Relaxed structures: R-3c AlF3(10-14) on Pnma ScAlO3(100)

1 cell of AlF3(10-14) on 1 of ScAlO3(100), with [1-210] along [001]; the film is strained by +3.7% and +2.7% in the plane and −1.0% along its normal. The learned potential PET-MAD placed the film on the substrate, for up to three pairs of terminations. DFT then relaxed up to 6 Å on each side of the interface, with the rest of the substrate held and the rest of the film rigid, and the same atoms of each slab alone.

The interface (30 Al, 48 F, 42 O and 14 Sc atoms), relaxed in r2SCAN+rVV10:
134
Lattice="4.9255 0 0 0 7.1831 0 0 0 51.2" pbc="T T F"
O 3.264 0.16 6.624
O 3.263 3.433 6.623
O 0.538 1.796 7.155
Sc 2.614 5.389 7.223
O 4.576 5.387 7.548
Al 4.822 0.117 7.575
Sc 2.485 1.797 7.626
Al 4.822 3.475 7.574
O 1.48 4.022 8.46
O 1.48 6.753 8.461
O 4.004 0.423 9.143
O 4.003 3.168 9.142
Sc 0.152 5.387 9.71
O 1.853 1.795 9.808
Al 2.45 0.029 10.063
Al 2.449 3.563 10.063
O 3.044 5.386 10.237
Sc 4.826 1.796 10.471
O 0.958 4.037 11.106
O 0.96 6.739 11.107
O 3.404 0.435 11.672
O 3.404 3.157 11.672
Sc 2.359 5.387 12.325
O 0.585 1.796 12.465
Al 0 0 12.69
Al 0 3.592 12.69
O 4.34 5.387 12.915
Sc 2.567 1.796 13.055
O 1.522 4.026 13.708
O 1.522 6.748 13.708
O 3.984 0.435 14.283
O 3.984 3.157 14.283
Sc 0.104 5.387 14.936
O 1.878 1.796 15.076
Al 2.463 0 15.301
Al 2.463 3.592 15.301
O 3.048 5.387 15.526
Sc 4.822 1.796 15.666
O 0.941 4.026 16.319
O 0.941 6.748 16.319
O 3.404 0.435 16.895
O 3.404 3.157 16.895
Sc 2.359 5.387 17.548
O 0.585 1.796 17.688
Al 0 0 17.913
Al 0 3.592 17.913
O 4.34 5.387 18.138
Sc 2.567 1.796 18.278
O 1.522 4.026 18.931
O 1.522 6.748 18.931
O 3.983 0.442 19.503
O 3.983 3.147 19.499
Sc 0.109 5.389 20.163
O 1.873 1.795 20.314
Al 2.469 3.598 20.512
Al 2.468 7.177 20.513
O 3.056 5.389 20.738
Sc 4.81 1.795 20.901
O 0.955 4.031 21.533
O 0.955 6.745 21.535
O 3.427 0.438 22.106
O 3.422 3.152 22.092
Sc 2.397 5.392 22.768
O 0.523 1.795 22.93
Al 0.023 3.673 23.139
Al 0.027 7.105 23.155
O 4.324 5.39 23.327
Sc 2.47 1.792 23.358
O 1.601 3.879 24.09
O 1.623 6.909 24.078
F 3.902 3.108 24.604
F 3.918 0.466 24.682
F 2.024 1.797 25.563
Al 2.425 3.665 25.664
Al 2.41 7.115 25.686
F 2.902 5.392 25.836
F 0.956 6.908 26.72
F 1.122 3.84 26.891
F 3.575 3.268 26.96
F 3.411 0.272 27.157
F 0.305 1.76 28.17
Al 4.828 3.549 28.19
F 4.507 5.355 28.215
Al 4.862 7.151 28.193
F 1.39 6.868 29.224
F 3.488 3.248 29.328
F 1.037 3.782 29.568
F 3.846 0.194 29.668
F 2.009 1.685 30.715
Al 2.395 3.483 30.707
F 2.782 5.278 30.71
Al 2.403 7.075 30.706
F 3.855 3.131 31.705
F 0.943 6.729 31.701
F 3.394 0.096 32.187
F 1.401 3.696 32.186
F 0.319 1.539 33.18
Al 4.866 3.336 33.176
F 4.471 5.129 33.185
Al 4.858 6.927 33.177
F 3.406 2.989 34.171
F 1.392 6.575 34.175
F 0.931 3.539 34.657
F 3.863 7.14 34.656
Al 2.395 3.188 35.646
F 2.782 4.982 35.649
Al 2.403 6.779 35.645
F 2.009 1.389 35.654
F 3.855 2.836 36.645
F 0.943 6.433 36.64
F 1.401 3.4 37.125
F 3.394 6.983 37.126
F 0.319 1.243 38.119
Al 4.866 3.04 38.115
F 4.471 4.833 38.124
Al 4.858 6.631 38.116
F 3.386 2.728 39.111
F 1.411 6.321 39.109
F 0.903 3.237 39.63
F 3.887 6.829 39.624
F 2.036 1.134 40.574
Al 2.381 2.934 40.595
F 2.745 4.725 40.588
Al 2.414 6.528 40.594
F 3.82 2.605 41.581
F 0.981 6.205 41.59
F 3.349 6.72 42.14
F 1.462 3.119 42.151
F 0.283 1.04 42.884
F 4.539 4.629 42.871
Al 4.844 2.833 43.002
Al 4.876 6.429 43.01
F 4.224 2.723 44.522
F 0.451 6.317 44.571

The strained slab of R-3c AlF3(10-14) alone (16 Al and 48 F atoms), relaxed in r2SCAN+rVV10:
64
Lattice="4.9255 0 0 0 7.1831 0 0 0 33.6" pbc="T T F"
F 2.976 0.215 6.685
F 1.817 3.804 6.688
Al 2.415 0.099 8.216
Al 2.387 3.691 8.216
F 2.737 5.487 8.348
F 2.067 1.896 8.352
F 3.927 3.402 9.061
F 0.876 6.991 9.061
F 3.442 0.323 9.632
F 1.361 3.916 9.633
F 0.289 1.797 10.634
Al 4.847 3.587 10.615
F 4.514 5.388 10.637
Al 4.882 7.179 10.614
F 3.371 3.283 11.585
F 1.434 6.877 11.583
F 3.882 0.199 12.103
F 0.922 3.788 12.103
F 2.012 1.684 13.095
Al 2.398 3.483 13.087
F 2.786 5.277 13.09
Al 2.407 7.074 13.086
F 3.858 3.13 14.085
F 0.947 6.728 14.081
F 3.398 0.095 14.567
F 1.404 3.695 14.566
F 0.323 1.538 15.56
Al 4.87 3.335 15.556
F 4.475 5.128 15.565
Al 4.861 6.926 15.557
F 3.41 2.988 16.551
F 1.395 6.574 16.555
F 0.935 3.539 17.036
F 3.867 7.139 17.036
F 2.012 1.388 18.034
Al 2.398 3.187 18.026
F 2.786 4.981 18.029
Al 2.407 6.778 18.025
F 3.858 2.834 19.024
F 0.947 6.432 19.02
F 1.404 3.399 19.505
F 3.398 6.982 19.506
F 0.323 1.242 20.499
Al 4.87 3.039 20.495
F 4.475 4.832 20.504
Al 4.861 6.63 20.496
F 3.39 2.728 21.491
F 1.414 6.32 21.489
F 0.907 3.236 22.01
F 3.891 6.828 22.004
F 2.04 1.133 22.954
Al 2.385 2.933 22.974
F 2.749 4.724 22.968
Al 2.417 6.527 22.974
F 3.823 2.604 23.96
F 0.985 6.204 23.97
F 1.465 3.118 24.531
F 3.353 6.719 24.52
F 0.287 1.038 25.264
F 4.542 4.628 25.251
Al 4.848 2.832 25.382
Al 4.88 6.428 25.39
F 4.227 2.722 26.902
F 0.454 6.316 26.951

The interface (30 Al, 48 F, 42 O and 14 Sc atoms), relaxed in r2SCAN+rVV10:
134
Lattice="4.9255 0 0 0 7.1831 0 0 0 51.2" pbc="T T F"
O 3.264 0.16 6.608
O 3.263 3.433 6.607
O 0.538 1.796 7.139
Sc 2.614 5.389 7.207
O 4.576 5.387 7.531
Al 4.822 0.117 7.559
Sc 2.485 1.797 7.61
Al 4.822 3.475 7.558
O 1.48 4.022 8.444
O 1.48 6.753 8.445
O 4.004 0.423 9.127
O 4.003 3.168 9.126
Sc 0.152 5.387 9.694
O 1.853 1.795 9.792
Al 2.45 0.029 10.047
Al 2.449 3.563 10.047
O 3.044 5.386 10.221
Sc 4.826 1.796 10.455
O 0.958 4.037 11.09
O 0.96 6.739 11.091
O 3.404 0.435 11.655
O 3.404 3.157 11.655
Sc 2.359 5.387 12.308
O 0.585 1.796 12.448
Al 0 0 12.673
Al 0 3.592 12.673
O 4.34 5.387 12.898
Sc 2.567 1.796 13.038
O 1.522 4.026 13.691
O 1.522 6.748 13.691
O 3.984 0.435 14.267
O 3.984 3.157 14.267
Sc 0.104 5.387 14.92
O 1.878 1.796 15.06
Al 2.463 0 15.285
Al 2.463 3.592 15.285
O 3.048 5.387 15.51
Sc 4.822 1.796 15.65
O 0.941 4.026 16.303
O 0.941 6.748 16.303
O 3.404 0.435 16.879
O 3.404 3.157 16.879
Sc 2.359 5.387 17.532
O 0.585 1.796 17.672
Al 0 0 17.897
Al 0 3.592 17.897
O 4.34 5.387 18.122
Sc 2.567 1.796 18.262
O 1.522 4.026 18.915
O 1.522 6.748 18.915
O 3.984 0.442 19.487
O 3.983 3.147 19.483
Sc 0.109 5.389 20.147
O 1.873 1.795 20.297
Al 2.469 3.598 20.495
Al 2.468 7.176 20.497
O 3.056 5.389 20.722
Sc 4.81 1.794 20.885
O 0.955 4.031 21.517
O 0.955 6.745 21.519
O 3.427 0.437 22.09
O 3.422 3.152 22.076
Sc 2.397 5.391 22.752
O 0.523 1.795 22.913
Al 0.023 3.673 23.123
Al 0.027 7.105 23.139
Sc 2.471 1.791 23.342
O 4.324 5.39 23.311
O 1.601 3.879 24.074
O 1.622 6.908 24.062
F 3.902 3.108 24.588
F 3.917 0.465 24.666
F 2.025 1.796 25.548
Al 2.425 3.665 25.648
Al 2.409 7.114 25.67
F 2.903 5.391 25.82
F 0.956 6.907 26.705
F 3.575 3.268 26.944
F 1.122 3.839 26.875
F 3.411 0.272 27.141
F 0.305 1.759 28.154
Al 4.829 3.547 28.174
F 4.507 5.353 28.199
Al 4.861 7.15 28.177
F 1.389 6.867 29.208
F 3.487 3.248 29.312
F 1.036 3.782 29.553
F 3.845 0.193 29.652
F 2.008 1.685 30.699
Al 2.394 3.483 30.691
F 2.781 5.278 30.694
Al 2.403 7.075 30.69
F 3.854 3.131 31.689
F 0.943 6.729 31.685
F 3.394 0.096 32.171
F 1.4 3.696 32.17
F 0.319 1.539 33.164
Al 4.865 3.336 33.16
F 4.471 5.129 33.169
Al 4.857 6.927 33.161
F 3.405 2.989 34.155
F 1.391 6.575 34.159
F 0.931 3.539 34.641
F 3.863 7.14 34.64
F 2.008 1.389 35.639
Al 2.394 3.188 35.631
F 2.781 4.982 35.634
Al 2.403 6.779 35.63
F 3.854 2.835 36.629
F 0.943 6.433 36.625
F 1.4 3.4 37.11
F 3.394 6.983 37.11
F 0.319 1.243 38.103
Al 4.865 3.04 38.099
F 4.471 4.833 38.108
Al 4.857 6.631 38.1
F 3.387 2.727 39.092
F 1.404 6.322 39.102
F 0.907 3.243 39.606
F 3.888 6.827 39.608
F 2.044 1.132 40.561
Al 2.382 2.933 40.577
F 2.75 4.724 40.566
Al 2.414 6.526 40.584
F 3.825 2.604 41.558
F 0.988 6.204 41.592
F 1.46 3.12 42.13
F 3.348 6.715 42.129
F 0.295 1.038 42.864
F 4.551 4.63 42.863
Al 4.844 2.829 42.982
Al 4.871 6.433 43.001
F 4.209 2.713 44.494
F 0.363 6.344 44.588

The strained slab of R-3c AlF3(10-14) alone (16 Al and 48 F atoms), relaxed in r2SCAN+rVV10:
64
Lattice="4.9255 0 0 0 7.1831 0 0 0 33.6" pbc="T T F"
F 2.984 0.216 6.671
F 1.823 3.803 6.668
Al 2.415 0.098 8.199
Al 2.387 3.689 8.199
F 2.066 1.894 8.334
F 2.736 5.486 8.331
F 3.927 3.4 9.044
F 0.875 6.991 9.043
F 3.442 0.322 9.615
F 1.36 3.914 9.615
F 0.289 1.796 10.616
Al 4.846 3.586 10.597
F 4.514 5.388 10.618
Al 4.882 7.178 10.596
F 3.37 3.284 11.567
F 1.433 6.877 11.564
F 3.881 0.199 12.085
F 0.921 3.787 12.085
F 2.011 1.683 13.077
Al 2.397 3.482 13.069
F 2.785 5.277 13.072
Al 2.406 7.073 13.068
F 3.857 3.13 14.067
F 0.946 6.727 14.063
F 3.397 0.094 14.549
F 1.403 3.694 14.548
F 0.322 1.537 15.542
Al 4.869 3.334 15.538
F 4.474 5.127 15.547
Al 4.86 6.925 15.539
F 3.409 2.987 16.533
F 1.395 6.573 16.537
F 0.934 3.538 17.018
F 3.866 7.138 17.018
F 2.011 1.387 18.016
Al 2.397 3.186 18.008
F 2.785 4.981 18.011
Al 2.406 6.777 18.007
F 3.857 2.834 19.006
F 0.946 6.431 19.002
F 1.403 3.398 19.487
F 3.397 6.981 19.488
F 0.322 1.241 20.481
Al 4.869 3.038 20.477
F 4.474 4.831 20.486
Al 4.86 6.629 20.478
F 3.391 2.726 21.47
F 1.407 6.32 21.48
F 0.91 3.241 21.984
F 3.891 6.825 21.986
F 2.047 1.13 22.939
F 2.753 4.723 22.943
Al 2.386 2.931 22.954
Al 2.417 6.525 22.962
F 3.828 2.602 23.935
F 0.992 6.202 23.97
F 1.463 3.118 24.508
F 3.351 6.713 24.506
F 0.299 1.037 25.242
F 4.554 4.628 25.241
Al 4.847 2.828 25.36
Al 4.874 6.432 25.378
F 4.213 2.711 26.872
F 0.366 6.343 26.966

The interface (30 Al, 48 F, 42 O and 14 Sc atoms), relaxed in r2SCAN+rVV10:
134
Lattice="4.9255 0 0 0 7.1831 0 0 0 51.2" pbc="T T F"
O 3.264 0.16 6.612
O 3.263 3.433 6.611
O 0.538 1.796 7.143
Sc 2.614 5.389 7.211
O 4.576 5.387 7.535
Al 4.822 0.117 7.563
Sc 2.485 1.797 7.614
Al 4.822 3.475 7.562
O 1.48 4.022 8.448
O 1.48 6.753 8.449
O 4.004 0.423 9.131
O 4.003 3.168 9.13
Sc 0.152 5.387 9.698
O 1.853 1.795 9.796
Al 2.45 0.029 10.051
Al 2.449 3.563 10.051
O 3.044 5.386 10.225
Sc 4.826 1.796 10.459
O 0.958 4.037 11.094
O 0.96 6.739 11.095
O 3.404 0.435 11.659
O 3.404 3.157 11.659
Sc 2.359 5.387 12.312
O 0.585 1.796 12.453
Al 0 0 12.677
Al 0 3.592 12.677
O 4.34 5.387 12.902
Sc 2.567 1.796 13.042
O 1.522 4.026 13.695
O 1.522 6.748 13.695
O 3.984 0.435 14.271
O 3.984 3.157 14.271
Sc 0.104 5.387 14.924
O 1.878 1.796 15.064
Al 2.463 0 15.289
Al 2.463 3.592 15.289
O 3.048 5.387 15.514
Sc 4.822 1.796 15.654
O 0.941 4.026 16.307
O 0.941 6.748 16.307
O 3.404 0.435 16.883
O 3.404 3.157 16.883
Sc 2.359 5.387 17.536
O 0.585 1.796 17.676
Al 0 0 17.901
Al 0 3.592 17.901
O 4.34 5.387 18.126
Sc 2.567 1.796 18.266
O 1.522 4.026 18.919
O 1.522 6.748 18.919
O 3.984 0.442 19.491
O 3.983 3.147 19.487
Sc 0.11 5.389 20.151
O 1.874 1.795 20.301
Al 2.469 3.598 20.499
Al 2.468 7.177 20.501
O 3.057 5.389 20.726
Sc 4.811 1.795 20.889
O 0.955 4.031 21.521
O 0.956 6.745 21.523
O 3.427 0.437 22.094
O 3.422 3.152 22.08
Sc 2.397 5.392 22.756
O 0.523 1.795 22.917
Al 0.023 3.673 23.127
Al 0.027 7.105 23.143
Sc 2.471 1.792 23.346
O 4.325 5.39 23.314
O 1.602 3.878 24.078
O 1.623 6.909 24.066
F 3.902 3.108 24.592
F 3.918 0.465 24.67
F 2.025 1.796 25.552
Al 2.425 3.665 25.652
Al 2.41 7.114 25.674
F 2.904 5.391 25.825
F 0.957 6.907 26.708
F 3.575 3.268 26.948
F 1.122 3.839 26.879
F 3.411 0.271 27.145
F 0.305 1.76 28.157
Al 4.829 3.548 28.178
F 4.507 5.354 28.203
Al 4.862 7.15 28.181
F 1.39 6.867 29.212
F 3.488 3.248 29.316
F 1.037 3.782 29.556
F 3.846 0.195 29.656
F 2.009 1.685 30.703
Al 2.395 3.484 30.695
F 2.782 5.278 30.698
Al 2.403 7.075 30.694
F 3.855 3.131 31.693
F 0.944 6.729 31.689
F 3.395 0.096 32.175
F 1.401 3.696 32.174
F 0.32 1.539 33.168
Al 4.866 3.336 33.163
F 4.472 5.129 33.172
Al 4.858 6.927 33.164
F 3.406 2.989 34.158
F 1.392 6.575 34.163
F 0.932 3.54 34.644
F 3.864 7.14 34.644
F 2.009 1.389 35.642
Al 2.395 3.188 35.634
F 2.782 4.982 35.637
Al 2.403 6.779 35.633
F 3.855 2.836 36.632
F 0.944 6.433 36.628
F 1.401 3.4 37.113
F 3.395 6.983 37.114
F 0.32 1.243 38.107
Al 4.866 3.04 38.103
F 4.472 4.833 38.112
Al 4.858 6.631 38.104
F 3.398 2.719 39.102
F 1.418 6.327 39.083
F 0.901 3.234 39.608
F 3.897 6.825 39.622
F 2.759 4.726 40.545
F 2.056 1.128 40.567
Al 2.381 2.938 40.576
Al 2.414 6.52 40.574
F 0.968 6.196 41.54
F 3.806 2.621 41.593
F 1.451 3.143 42.13
F 3.337 6.71 42.13
F 0.245 1.043 42.871
F 4.502 4.635 42.874
Al 4.854 2.847 43.001
Al 4.896 6.424 42.976
F 0.662 6.293 44.46
F 4.452 2.758 44.583

The strained slab of R-3c AlF3(10-14) alone (16 Al and 48 F atoms), relaxed in r2SCAN+rVV10:
64
Lattice="4.9255 0 0 0 7.1831 0 0 0 33.6" pbc="T T F"
F 2.989 0.216 6.678
F 1.826 3.803 6.673
Al 2.417 0.099 8.205
Al 2.387 3.69 8.204
F 2.065 1.895 8.339
F 2.736 5.486 8.337
F 3.926 3.4 9.05
F 0.875 6.992 9.048
F 3.442 0.323 9.622
F 1.36 3.915 9.62
F 0.289 1.797 10.622
Al 4.847 3.587 10.602
F 4.514 5.388 10.624
Al 4.883 7.179 10.602
F 3.371 3.284 11.573
F 1.434 6.877 11.57
F 3.883 0.199 12.091
F 0.921 3.788 12.091
F 2.012 1.684 13.083
Al 2.398 3.483 13.075
F 2.785 5.277 13.078
Al 2.407 7.074 13.074
F 3.858 3.131 14.073
F 0.947 6.728 14.069
F 3.398 0.095 14.555
F 1.404 3.695 14.554
F 0.323 1.538 15.547
Al 4.869 3.335 15.543
Al 4.861 6.926 15.544
F 4.475 5.128 15.552
F 3.409 2.988 16.538
F 1.395 6.574 16.543
F 0.935 3.539 17.024
F 3.867 7.139 17.023
F 2.012 1.388 18.022
Al 2.398 3.187 18.014
F 2.785 4.981 18.017
Al 2.407 6.778 18.013
F 3.858 2.835 19.012
F 0.947 6.432 19.008
F 1.404 3.399 19.493
F 3.398 6.982 19.494
F 0.323 1.242 20.487
Al 4.869 3.039 20.483
F 4.475 4.832 20.492
Al 4.861 6.63 20.484
F 3.401 2.718 21.482
F 1.421 6.326 21.463
F 0.904 3.233 21.988
F 3.9 6.824 22.002
F 2.059 1.127 22.947
F 2.762 4.725 22.925
Al 2.384 2.937 22.956
Al 2.417 6.519 22.954
F 0.971 6.195 23.92
F 3.809 2.62 23.973
F 1.454 3.142 24.51
F 3.34 6.709 24.51
F 0.248 1.042 25.251
F 4.505 4.634 25.254
Al 4.857 2.846 25.381
Al 4.899 6.423 25.355
F 0.665 6.292 26.84
F 4.455 2.757 26.963
